Relaxed structures from a DFT study of CHC adsorbed on Al/Ir-terminated IrAl(110)

They can include metastable forms and reference structures, such as a clean host or a free molecule. Learned potentials proposed many of the starting structures, and made any amorphous part.

A slab (Al32C2HIr32), relaxed in rev-vdW-DF2 with the first 32 atoms held:
67
Lattice="10.4141 0 0 -3.4714 9.8185 0 0 0 22.5" pbc="T T F"
Ir 0.868 1.227 6
Al 3.471 1.227 6
Ir 6.075 1.227 6
Al 8.678 1.227 6
Al 0 3.682 6
Ir 2.603 3.682 6
Al 5.207 3.682 6
Ir 7.81 3.682 6
Ir -0.868 6.136 6
Al 1.736 6.136 6
Ir 4.339 6.136 6
Al 6.943 6.136 6
Al -1.736 8.591 6
Ir 0.868 8.591 6
Al 3.471 8.591 6
Ir 6.075 8.591 6
Al 0 0 8.126
Ir 2.603 0 8.126
Al 5.207 0 8.126
Ir 7.81 0 8.126
Ir -0.868 2.455 8.126
Al 1.736 2.455 8.126
Ir 4.339 2.455 8.126
Al 6.943 2.455 8.126
Al -1.736 4.909 8.126
Ir 0.868 4.909 8.126
Al 3.471 4.909 8.126
Ir 6.075 4.909 8.126
Ir -2.603 7.364 8.126
Al 0 7.364 8.126
Ir 2.603 7.364 8.126
Al 5.207 7.364 8.126
Ir 0.864 1.23 10.198
Ir 6.069 1.227 10.204
Ir 2.59 3.678 10.193
Ir 7.755 3.721 10.233
Ir -0.87 6.142 10.204
Ir 4.363 6.119 10.234
Ir 0.898 8.57 10.223
Ir 6.075 8.605 10.193
Al 3.465 1.208 10.259
Al 8.675 1.254 10.257
Al -0.026 3.676 10.257
Al 5.188 3.659 10.273
Al 1.736 6.134 10.29
Al 6.958 6.162 10.273
Al -1.72 8.604 10.259
Al 3.473 8.591 10.29
Ir 2.602 0.001 12.279
Ir 7.82 0.069 12.268
Ir 4.298 2.409 12.267
Ir 9.525 2.469 12.274
Ir 0.806 4.877 12.268
Ir -2.574 7.418 12.267
Ir 2.587 7.375 12.339
Al 3.314 4.779 12.442
Ir 6.041 4.933 12.359
Al 5.277 7.555 12.442
Al 6.926 2.473 12.513
Al 8.656 4.918 12.513
Al 0.011 7.373 12.54
Al 1.731 9.805 12.54
Al 0.019 0.055 12.563
Al 1.69 2.418 12.563
C 4.894 5.744 13.642
C 3.809 6.511 13.906
H 3.483 6.742 14.928

A slab (Al32C2HIr32), relaxed in rev-vdW-DF2 with the first 32 atoms held:
67
Lattice="10.4141 0 0 -3.4714 9.8185 0 0 0 22.5" pbc="T T F"
Ir 0.868 1.227 6
Al 3.471 1.227 6
Ir 6.075 1.227 6
Al 8.678 1.227 6
Al 0 3.682 6
Ir 2.603 3.682 6
Al 5.207 3.682 6
Ir 7.81 3.682 6
Ir -0.868 6.136 6
Al 1.736 6.136 6
Ir 4.339 6.136 6
Al 6.943 6.136 6
Al -1.736 8.591 6
Ir 0.868 8.591 6
Al 3.471 8.591 6
Ir 6.075 8.591 6
Al 0 0 8.126
Ir 2.603 0 8.126
Al 5.207 0 8.126
Ir 7.81 0 8.126
Ir -0.868 2.455 8.126
Al 1.736 2.455 8.126
Ir 4.339 2.455 8.126
Al 6.943 2.455 8.126
Al -1.736 4.909 8.126
Ir 0.868 4.909 8.126
Al 3.471 4.909 8.126
Ir 6.075 4.909 8.126
Ir -2.603 7.364 8.126
Al 0 7.364 8.126
Ir 2.603 7.364 8.126
Al 5.207 7.364 8.126
Al 3.473 1.223 10.248
Ir 6.103 1.226 10.232
Ir 0.859 1.257 10.219
Ir 2.606 3.686 10.196
Ir 7.837 3.655 10.228
Ir -0.861 6.131 10.195
Ir 4.337 6.136 10.198
Ir 0.879 8.583 10.191
Ir 6.059 8.589 10.215
Al 8.682 1.212 10.29
Al 0.012 3.695 10.266
Al 5.203 3.685 10.275
Al 1.74 6.132 10.265
Al 6.945 6.129 10.251
Al -1.735 8.591 10.277
Al 3.474 8.582 10.293
Ir 4.313 2.416 12.264
Ir 0.887 4.904 12.275
Ir 6.103 4.929 12.265
Ir -2.584 7.311 12.271
Ir 2.595 7.324 12.288
Ir -0.817 9.811 12.269
Ir -0.798 2.341 12.388
Ir 4.447 9.735 12.368
Al 1.772 2.444 12.549
Al 6.813 2.526 12.521
Al -1.713 4.88 12.481
Al 3.503 4.881 12.52
Al 5.215 7.326 12.547
Al 0.001 7.353 12.527
Al -3.351 9.727 12.496
Al 1.764 9.788 12.451
C 8.457 1.773 13.812
C 7.405 1.085 14.189
H 6.834 0.905 15.095

A slab (Al32C2HIr32), relaxed in rev-vdW-DF2 with the first 32 atoms held:
67
Lattice="10.4141 0 0 -3.4714 9.8185 0 0 0 22.5" pbc="T T F"
Ir 0.868 1.227 6
Al 3.471 1.227 6
Ir 6.075 1.227 6
Al 8.678 1.227 6
Al 0 3.682 6
Ir 2.603 3.682 6
Al 5.207 3.682 6
Ir 7.81 3.682 6
Ir -0.868 6.136 6
Al 1.736 6.136 6
Ir 4.339 6.136 6
Al 6.943 6.136 6
Al -1.736 8.591 6
Ir 0.868 8.591 6
Al 3.471 8.591 6
Ir 6.075 8.591 6
Al 0 0 8.126
Ir 2.603 0 8.126
Al 5.207 0 8.126
Ir 7.81 0 8.126
Ir -0.868 2.455 8.126
Al 1.736 2.455 8.126
Ir 4.339 2.455 8.126
Al 6.943 2.455 8.126
Al -1.736 4.909 8.126
Ir 0.868 4.909 8.126
Al 3.471 4.909 8.126
Ir 6.075 4.909 8.126
Ir -2.603 7.364 8.126
Al 0 7.364 8.126
Ir 2.603 7.364 8.126
Al 5.207 7.364 8.126
Ir 0.851 1.246 10.242
Ir 6.083 1.22 10.195
Ir 2.58 3.692 10.242
Al 5.202 3.687 10.238
Ir 7.813 3.671 10.21
Ir -0.857 6.138 10.21
Ir 4.33 6.143 10.197
Al -1.742 8.594 10.238
Ir 0.877 8.586 10.194
Ir 6.065 8.598 10.197
Al 3.474 1.225 10.29
Al 8.675 1.222 10.279
Al -0.002 3.683 10.255
Al 1.739 6.142 10.279
Al 6.934 6.143 10.278
Al 3.47 8.592 10.264
Ir 4.419 2.485 12.266
Ir -0.866 2.555 12.344
Ir 0.774 4.874 12.344
Ir 6.035 4.892 12.267
Ir -2.6 7.407 12.267
Ir 2.61 7.372 12.282
Ir -0.87 9.733 12.266
Ir 4.333 9.81 12.282
Al -0.004 0.035 12.501
Al 5.193 0.01 12.495
Al 6.972 2.461 12.533
Al 3.437 4.902 12.501
Al 8.56 4.993 12.472
Al 0.004 7.334 12.533
Al 5.222 7.354 12.504
Al 1.986 2.277 12.683
C 0.694 3.191 13.76
C -0.392 3.959 14.003
H -0.86 4.29 14.933
